Relaxed structures from a DFT study of the etch step SF4(g) → 2 F (each on 1 Hf) + SF2 (on 1 O) (SF4 breaking its S-F bond) on bare amorphous HfO2

They can include metastable forms and reference structures, such as a clean host or a free molecule. Learned potentials proposed many of the starting structures, and made any amorphous part.

A slab (F4H6Hf28O59S), relaxed in r2SCAN+rVV10 with the first 49 atoms held:
98
Lattice="11.0452 0 0 -0.3012 10.8186 0 0 0 30" pbc="T T F"
H 3.936 6.808 6
O 4.147 7.473 6.655
H 0.503 1.544 7.021
H 2.618 3.776 7.005
O 1.034 0.885 7.479
O 1.971 3.436 7.627
H 6.892 8.544 7.691
O 1.544 9.102 7.87
O 9.528 8.735 8.066
Hf 3.057 7.979 8.209
H 4.377 10.627 8.22
O 2.018 6.307 8.3
O 4.565 9.685 8.312
O 6.901 8.257 8.61
Hf -0.088 9.996 8.559
O 10.165 4.413 8.75
Hf 2.333 1.742 8.914
O 4.261 1.958 8.916
Hf 1.026 4.792 8.981
H 6.879 6.044 8.958
O 9.872 0.572 9.287
O 6.962 5.309 9.578
O 7.571 2.533 9.751
Hf 8.725 8.243 9.782
O 1.72 0.124 9.932
Hf 5.617 9.168 10.042
O 1.548 3.061 10.13
Hf 8.717 4.309 10.109
O 3.958 7.954 10.117
Hf 5.618 2.347 10.356
O 9.403 6.454 10.389
O 10.53 9.066 10.431
O 5.564 0.263 10.567
Hf 8.797 1.012 10.78
O 7.66 9.826 10.836
O 0.983 5.385 10.872
O 5.046 4.194 10.951
O 6.887 7.56 10.973
O 9.74 2.813 11.216
Hf 6.206 5.764 11.69
O 1.466 8.172 11.661
Hf 0.733 10.249 11.7
Hf -0.152 6.857 11.828
Hf 0.517 3.438 11.92
O 7.726 4.499 11.956
O 4.279 2.079 12.061
O 6.846 1.814 12.203
Hf 3.387 7.977 12.179
O 5.192 9.052 12.168
O 9.943 0.189 12.289
O 4.168 6.129 12.33
O 0.989 1.499 12.377
O 2.828 10.18 12.477
Hf 5.087 0.276 12.63
O 10.3 5.051 12.613
Hf 3.999 3.96 12.739
Hf 7.385 8.735 12.738
O 9.413 8.09 12.845
O 2.029 4.116 13.149
O 6.775 6.889 13.403
Hf 7.448 3.095 13.626
O 5.757 4.423 13.639
O 6.674 10.454 13.562
O 0.478 9.941 13.757
O 0.479 6.829 13.936
Hf 10.754 1.044 14.03
O -0.065 3.141 14.193
O 3.073 8.118 14.274
O 8.759 1.671 14.408
O 4.458 0.216 14.519
O 3.807 2.855 14.556
Hf 10.357 5.149 14.601
O 8.347 4.724 14.731
Hf 10.272 8.573 14.798
O 7.872 8.659 14.948
Hf 2.3 10.145 14.933
Hf 1.924 3.321 15.024
O 1.54 1.274 15.124
O 6.315 2.472 15.197
Hf 7.556 6.559 15.179
O 3.382 5.192 15.291
Hf 7.623 10.79 15.261
Hf 2.061 6.805 15.422
O 9.65 10.441 15.427
O 9.543 6.794 15.641
Hf 5.064 4.127 15.729
O 0.906 4.971 15.841
O 0.987 8.558 15.864
Hf 4.888 1.063 16.301
O 6.086 5.897 16.339
O 6.585 0.088 16.676
O 3.085 10.642 16.691
O 4.496 2.879 17.121
F 2.974 7.139 17.197
S 5.123 7.518 17.534
F 6.628 7.832 17.918
F 4.94 6.364 18.537
F 4.592 8.598 18.529

A slab (F4H6Hf28O59S), relaxed in r2SCAN+rVV10 with the first 49 atoms held:
98
Lattice="11.0452 0 0 -0.3012 10.8186 0 0 0 30" pbc="T T F"
H 3.936 6.808 6
O 4.147 7.473 6.655
H 0.503 1.544 7.021
H 2.618 3.776 7.005
O 1.034 0.885 7.479
O 1.971 3.436 7.627
H 6.892 8.544 7.691
O 1.544 9.102 7.87
O 9.528 8.735 8.066
Hf 3.057 7.979 8.209
H 4.377 10.627 8.22
O 2.018 6.307 8.3
O 4.565 9.685 8.312
O 6.901 8.257 8.61
Hf -0.088 9.996 8.559
O 10.165 4.413 8.75
Hf 2.333 1.742 8.914
O 4.261 1.958 8.916
Hf 1.026 4.792 8.981
H 6.879 6.044 8.958
O 9.872 0.572 9.287
O 6.962 5.309 9.578
O 7.571 2.533 9.751
Hf 8.725 8.243 9.782
O 1.72 0.124 9.932
Hf 5.617 9.168 10.042
O 1.548 3.061 10.13
Hf 8.717 4.309 10.109
O 3.958 7.954 10.117
Hf 5.618 2.347 10.356
O 9.403 6.454 10.389
O 10.53 9.066 10.431
O 5.564 0.263 10.567
Hf 8.797 1.012 10.78
O 7.66 9.826 10.836
O 0.983 5.385 10.872
O 5.046 4.194 10.951
O 6.887 7.56 10.973
O 9.74 2.813 11.216
Hf 6.206 5.764 11.69
O 1.466 8.172 11.661
Hf 0.733 10.249 11.7
Hf -0.152 6.857 11.828
Hf 0.517 3.438 11.92
O 7.726 4.499 11.956
O 4.279 2.079 12.061
O 6.846 1.814 12.203
Hf 3.387 7.977 12.179
O 5.192 9.052 12.168
O 9.945 0.19 12.288
O 4.177 6.13 12.332
O 0.992 1.5 12.377
O 2.832 10.182 12.476
Hf 5.08 0.275 12.635
O 10.293 5.047 12.609
Hf 3.994 3.964 12.733
Hf 7.387 8.74 12.736
O 9.411 8.093 12.832
O 2.026 4.122 13.143
O 6.782 6.888 13.416
Hf 7.449 3.093 13.619
O 5.755 4.415 13.645
O 6.675 10.454 13.563
O 0.479 9.94 13.754
O 0.46 6.83 13.935
Hf 10.76 1.046 14.03
O -0.065 3.145 14.189
O 3.055 8.109 14.265
O 8.767 1.683 14.405
O 4.464 0.193 14.533
O 3.796 2.837 14.533
Hf 10.353 5.154 14.595
O 8.329 4.743 14.737
Hf 10.276 8.575 14.789
O 7.898 8.664 14.935
Hf 2.296 10.124 14.94
Hf 1.917 3.317 15.018
O 1.538 1.273 15.126
O 6.313 2.437 15.184
Hf 7.562 6.58 15.188
O 3.386 5.163 15.286
Hf 7.635 10.8 15.257
Hf 2.073 6.793 15.448
O 9.658 10.448 15.424
O 9.531 6.796 15.641
Hf 5.045 4.049 15.712
O 0.901 4.97 15.834
O 0.981 8.555 15.86
Hf 4.896 0.993 16.332
O 6.085 5.837 16.401
F 5.211 8.052 16.36
O 6.626 0.088 16.693
O 3.072 10.611 16.7
O 4.484 2.821 17.114
F 2.96 7.076 17.192
S 5.345 7.13 17.618
F 6.878 7.481 17.91
F 4.913 8.344 18.568

A slab (F4H6Hf28O59S), relaxed in r2SCAN+rVV10 with the first 49 atoms held:
98
Lattice="11.0452 0 0 -0.3012 10.8186 0 0 0 27.5" pbc="T T F"
H 3.936 6.808 6
O 4.147 7.473 6.655
H 0.503 1.544 7.021
H 2.618 3.776 7.005
O 1.034 0.885 7.479
O 1.971 3.436 7.627
H 6.892 8.544 7.691
O 1.544 9.102 7.869
O 9.528 8.735 8.066
Hf 3.057 7.979 8.209
H 4.377 10.627 8.22
O 2.018 6.307 8.3
O 4.565 9.685 8.312
O 6.901 8.257 8.61
Hf -0.088 9.996 8.559
O 10.165 4.413 8.75
Hf 2.333 1.742 8.914
O 4.261 1.958 8.916
Hf 1.026 4.792 8.981
H 6.879 6.044 8.958
O 9.872 0.572 9.287
O 6.962 5.309 9.578
O 7.571 2.533 9.751
Hf 8.725 8.243 9.782
O 1.72 0.124 9.932
Hf 5.617 9.168 10.042
O 1.548 3.061 10.13
Hf 8.717 4.309 10.109
O 3.958 7.954 10.117
Hf 5.618 2.347 10.356
O 9.403 6.454 10.389
O 10.53 9.066 10.431
O 5.564 0.263 10.567
Hf 8.797 1.012 10.78
O 7.66 9.826 10.836
O 0.983 5.385 10.872
O 5.046 4.194 10.951
O 6.887 7.56 10.973
O 9.74 2.813 11.215
Hf 6.206 5.764 11.69
O 1.466 8.172 11.661
Hf 0.733 10.249 11.7
Hf -0.152 6.857 11.828
Hf 0.517 3.438 11.92
O 7.726 4.499 11.956
O 4.279 2.079 12.061
O 6.846 1.814 12.203
Hf 3.387 7.977 12.179
O 5.192 9.052 12.168
O 9.943 0.189 12.289
O 4.168 6.129 12.33
O 0.989 1.499 12.377
O 2.828 10.18 12.477
Hf 5.087 0.276 12.63
O 10.3 5.051 12.613
Hf 3.999 3.96 12.739
Hf 7.385 8.735 12.738
O 9.413 8.091 12.845
O 2.029 4.117 13.149
O 6.775 6.89 13.403
Hf 7.448 3.095 13.626
O 5.757 4.423 13.639
O 6.674 10.454 13.562
O 0.478 9.941 13.757
O 0.479 6.829 13.936
Hf 10.754 1.044 14.03
O -0.065 3.141 14.193
O 3.073 8.118 14.274
O 8.759 1.671 14.408
O 4.458 0.217 14.519
O 3.807 2.855 14.556
Hf 10.357 5.15 14.601
O 8.347 4.724 14.731
Hf 10.272 8.573 14.798
O 7.872 8.659 14.948
Hf 2.3 10.146 14.933
Hf 1.924 3.321 15.024
O 1.54 1.274 15.124
O 6.315 2.472 15.197
Hf 7.555 6.559 15.179
O 3.382 5.192 15.292
Hf 7.623 10.79 15.261
Hf 2.061 6.805 15.422
O 9.65 10.441 15.427
O 9.543 6.794 15.641
Hf 5.064 4.128 15.729
O 0.906 4.971 15.841
O 0.986 8.558 15.864
Hf 4.888 1.064 16.301
O 6.086 5.897 16.339
O 6.585 0.089 16.676
O 3.085 10.643 16.69
O 4.496 2.879 17.121
F 2.974 7.14 17.197
S 5.122 7.52 17.534
F 6.627 7.834 17.919
F 4.939 6.367 18.537
F 4.59 8.601 18.529

A slab (F4H6Hf28O59S), relaxed in r2SCAN+rVV10 with the first 49 atoms held:
98
Lattice="11.0452 0 0 -0.3012 10.8186 0 0 0 27.5" pbc="T T F"
H 3.936 6.808 6
O 4.147 7.473 6.655
H 0.503 1.544 7.021
H 2.618 3.776 7.005
O 1.034 0.885 7.479
O 1.971 3.436 7.627
H 6.892 8.544 7.691
O 1.544 9.102 7.869
O 9.528 8.735 8.066
Hf 3.057 7.979 8.209
H 4.377 10.627 8.22
O 2.018 6.307 8.3
O 4.565 9.685 8.312
O 6.901 8.257 8.61
Hf -0.088 9.996 8.559
O 10.165 4.413 8.75
Hf 2.333 1.742 8.914
O 4.261 1.958 8.916
Hf 1.026 4.792 8.981
H 6.879 6.044 8.958
O 9.872 0.572 9.287
O 6.962 5.309 9.578
O 7.571 2.533 9.751
Hf 8.725 8.243 9.782
O 1.72 0.124 9.932
Hf 5.617 9.168 10.042
O 1.548 3.061 10.13
Hf 8.717 4.309 10.109
O 3.958 7.954 10.117
Hf 5.618 2.347 10.356
O 9.403 6.454 10.389
O 10.53 9.066 10.431
O 5.564 0.263 10.567
Hf 8.797 1.012 10.78
O 7.66 9.826 10.836
O 0.983 5.385 10.872
O 5.046 4.194 10.951
O 6.887 7.56 10.973
O 9.74 2.813 11.215
Hf 6.206 5.764 11.69
O 1.466 8.172 11.661
Hf 0.733 10.249 11.7
Hf -0.152 6.857 11.828
Hf 0.517 3.438 11.92
O 7.726 4.499 11.956
O 4.279 2.079 12.061
O 6.846 1.814 12.203
Hf 3.387 7.977 12.179
O 5.192 9.052 12.168
O 9.945 0.19 12.288
O 4.177 6.13 12.332
O 0.992 1.5 12.377
O 2.832 10.182 12.476
Hf 5.08 0.275 12.635
O 10.293 5.047 12.609
Hf 3.994 3.964 12.733
Hf 7.387 8.74 12.736
O 9.411 8.093 12.832
O 2.026 4.122 13.143
O 6.782 6.888 13.416
Hf 7.449 3.093 13.619
O 5.755 4.415 13.645
O 6.675 10.454 13.563
O 0.479 9.94 13.754
O 0.46 6.83 13.935
Hf 10.76 1.046 14.03
O -0.065 3.145 14.189
O 3.055 8.109 14.265
O 8.767 1.683 14.405
O 4.464 0.193 14.533
O 3.796 2.837 14.533
Hf 10.353 5.154 14.595
O 8.329 4.743 14.737
Hf 10.276 8.575 14.789
O 7.898 8.664 14.935
Hf 2.296 10.124 14.94
Hf 1.917 3.317 15.018
O 1.538 1.273 15.126
O 6.313 2.437 15.184
Hf 7.562 6.581 15.188
O 3.386 5.163 15.286
Hf 7.635 10.8 15.257
Hf 2.073 6.793 15.448
O 9.658 10.448 15.424
O 9.531 6.796 15.641
Hf 5.045 4.049 15.712
O 0.901 4.97 15.834
O 0.981 8.555 15.86
Hf 4.896 0.993 16.332
O 6.085 5.837 16.401
F 5.211 8.052 16.36
O 6.626 0.088 16.693
O 3.072 10.611 16.7
O 4.484 2.821 17.114
F 2.96 7.076 17.192
S 5.345 7.13 17.618
F 6.878 7.481 17.91
F 4.913 8.344 18.568
